Relaxed point defects in Hf6CN2 (P-31m)

Each is one defect in a periodic cell, named by the atoms that it adds and removes. Nearby atoms may have rearranged, and its site needn't be the most stable one. Unless it was free, the lattice is the bulk crystal's, which may come from another functional.

W in place of one Hf atom (C6Hf35N12W), relaxed in r2SCAN:
54
Lattice="-8.4162 -4.8591 0 8.4162 -4.8591 0 16.8324 0 10.4224" pbc="T T T"
N 2.783 -8.119 0.011
N -0.003 -6.483 0.007
N 5.605 -6.485 0.013
C -2.822 -4.859 0.006
C 2.794 -4.859 0.015
C 8.452 -4.859 0.037
N -0.003 -3.236 0.007
N 5.605 -3.233 0.013
N 2.783 -1.599 0.011
W 10.224 -4.859 1.241
Hf 4.639 -8.101 1.282
Hf 1.861 -6.519 1.287
Hf 7.482 -6.477 1.288
Hf -0.941 -4.859 1.282
Hf 4.677 -4.859 1.303
Hf 1.861 -3.2 1.287
Hf 7.482 -3.241 1.288
Hf 4.639 -1.617 1.282
Hf 6.557 -8.086 3.929
Hf 9.38 -6.454 3.86
Hf 0.946 -4.859 3.936
Hf 12.142 -4.859 3.888
Hf 9.38 -3.264 3.86
Hf 6.557 -1.632 3.929
Hf 3.76 -6.467 3.962
Hf 6.519 -4.859 3.959
Hf 3.76 -3.251 3.962
N 8.428 -8.094 5.194
N 5.622 -6.487 5.223
N 11.226 -6.471 5.183
C 2.803 -4.859 5.225
C 8.433 -4.859 5.18
C 14.029 -4.859 5.194
N 5.622 -3.231 5.223
N 11.226 -3.247 5.183
N 8.428 -1.624 5.194
Hf 10.282 -8.081 6.483
Hf 7.498 -6.487 6.476
Hf 13.097 -6.476 6.48
Hf 4.692 -4.859 6.525
Hf 10.299 -4.859 6.476
Hf 15.912 -4.859 6.472
Hf 7.498 -3.232 6.476
Hf 13.097 -3.242 6.48
Hf 10.282 -1.637 6.483
Hf 9.36 -6.475 9.145
Hf 14.961 -6.489 9.15
Hf 9.36 -3.243 9.145
Hf 14.961 -3.229 9.15
Hf 12.155 -8.099 9.166
Hf 6.551 -4.859 9.173
Hf 12.118 -4.859 9.16
Hf 17.759 -4.859 9.156
Hf 12.155 -1.619 9.166

W in place of one C atom (C5Hf36N12W), relaxed in r2SCAN:
54
Lattice="-8.4162 -4.8591 0 8.4162 -4.8591 0 16.8324 0 10.4224" pbc="T T T"
Hf 4.682 -8.099 1.232
Hf 1.885 -6.459 1.209
Hf -0.934 -4.857 1.232
Hf 4.661 -4.857 1.209
Hf 1.885 -3.254 1.209
Hf 4.682 -1.614 1.232
Hf -1.162 -7.694 1.294
Hf -6.078 -4.856 1.293
Hf -1.162 -2.019 1.293
W 8.421 -4.857 1.585
Hf 3.757 -6.496 3.865
Hf 9.352 -6.469 3.917
Hf 0.917 -4.857 3.865
Hf 6.559 -4.857 3.917
Hf 3.757 -3.217 3.865
Hf 9.352 -3.244 3.917
Hf 6.538 -8.118 3.987
Hf 12.187 -4.857 3.987
Hf 6.538 -1.595 3.987
C 2.81 -4.857 5.137
N 8.421 -8.093 5.185
N 5.618 -6.474 5.185
N 11.223 -6.475 5.185
C 8.421 -4.857 5.237
C 14.032 -4.857 5.226
N 5.618 -3.239 5.185
N 11.223 -3.238 5.185
N 8.421 -1.621 5.185
Hf 10.287 -8.089 6.448
Hf 4.689 -4.857 6.448
Hf 10.287 -1.624 6.448
Hf 7.486 -6.476 6.502
Hf 13.083 -6.499 6.479
Hf 10.291 -4.857 6.502
Hf 15.928 -4.857 6.479
Hf 7.486 -3.237 6.502
Hf 13.083 -3.214 6.479
Hf 12.168 -8.085 9.068
Hf 14.958 -6.462 9.078
Hf 12.178 -4.856 9.077
Hf 17.759 -4.856 9.068
Hf 14.958 -3.251 9.078
Hf 12.168 -1.628 9.068
Hf 9.359 -6.482 9.175
Hf 6.545 -4.857 9.175
Hf 9.359 -3.231 9.175
N 13.972 -8.094 10.364
N 11.258 -6.527 10.364
N 16.866 -6.423 10.364
C 14.032 -4.856 10.368
C 19.642 -4.856 10.37
N 16.865 -3.29 10.363
N 11.258 -3.186 10.364
N 13.971 -1.619 10.364

W in place of one N atom (C6Hf36N11W), relaxed in r2SCAN:
54
Lattice="-8.4162 -4.8591 0 8.4162 -4.8591 0 16.8324 0 10.4224" pbc="T T T"
W 0.012 -6.473 0.001
N 5.614 -6.478 0.007
C -2.854 -4.828 0.002
C 2.862 -4.828 0.002
N -5.537 -3.278 0.003
N 5.546 -3.278 0.002
N 0.003 -3.157 0.001
C 0.003 -0.06 0.001
Hf 4.681 -8.1 1.28
Hf 7.487 -6.476 1.277
Hf 4.676 -4.857 1.278
Hf 10.3 -4.866 1.258
Hf 1.875 -3.225 1.257
Hf 4.664 -1.624 1.26
Hf 2.106 -6.493 1.396
Hf -1.032 -4.653 1.391
Hf 7.357 -3.425 1.387
Hf 9.346 -6.481 3.909
Hf 0.938 -4.858 3.936
Hf 12.163 -4.843 3.91
Hf 3.756 -3.243 3.91
Hf 9.357 -3.232 3.936
Hf 6.554 -1.616 3.937
Hf 6.551 -8.077 3.974
Hf 3.761 -6.484 3.974
Hf 6.536 -4.865 3.972
N 8.421 -8.104 5.212
N 11.227 -6.475 5.158
C 2.806 -4.859 5.213
C 14.038 -4.858 5.214
C 8.422 -4.85 5.212
N 5.623 -3.232 5.213
N 11.219 -3.231 5.213
N 8.421 -1.616 5.213
N 5.616 -6.475 5.268
Hf 10.291 -8.077 6.452
Hf 7.498 -6.48 6.516
Hf 13.082 -6.484 6.453
Hf 10.307 -4.865 6.452
Hf 15.907 -4.857 6.49
Hf 4.68 -4.843 6.516
Hf 7.487 -3.233 6.488
Hf 13.087 -3.242 6.517
Hf 10.288 -1.616 6.49
Hf 14.741 -6.495 9.039
Hf 17.872 -4.648 9.03
Hf 9.482 -3.428 9.034
Hf 12.16 -8.1 9.147
Hf 9.353 -6.475 9.146
Hf 12.163 -4.857 9.149
Hf 6.536 -4.868 9.166
Hf 14.964 -3.225 9.168
Hf 12.173 -1.625 9.169
N 11.225 -6.477 10.419
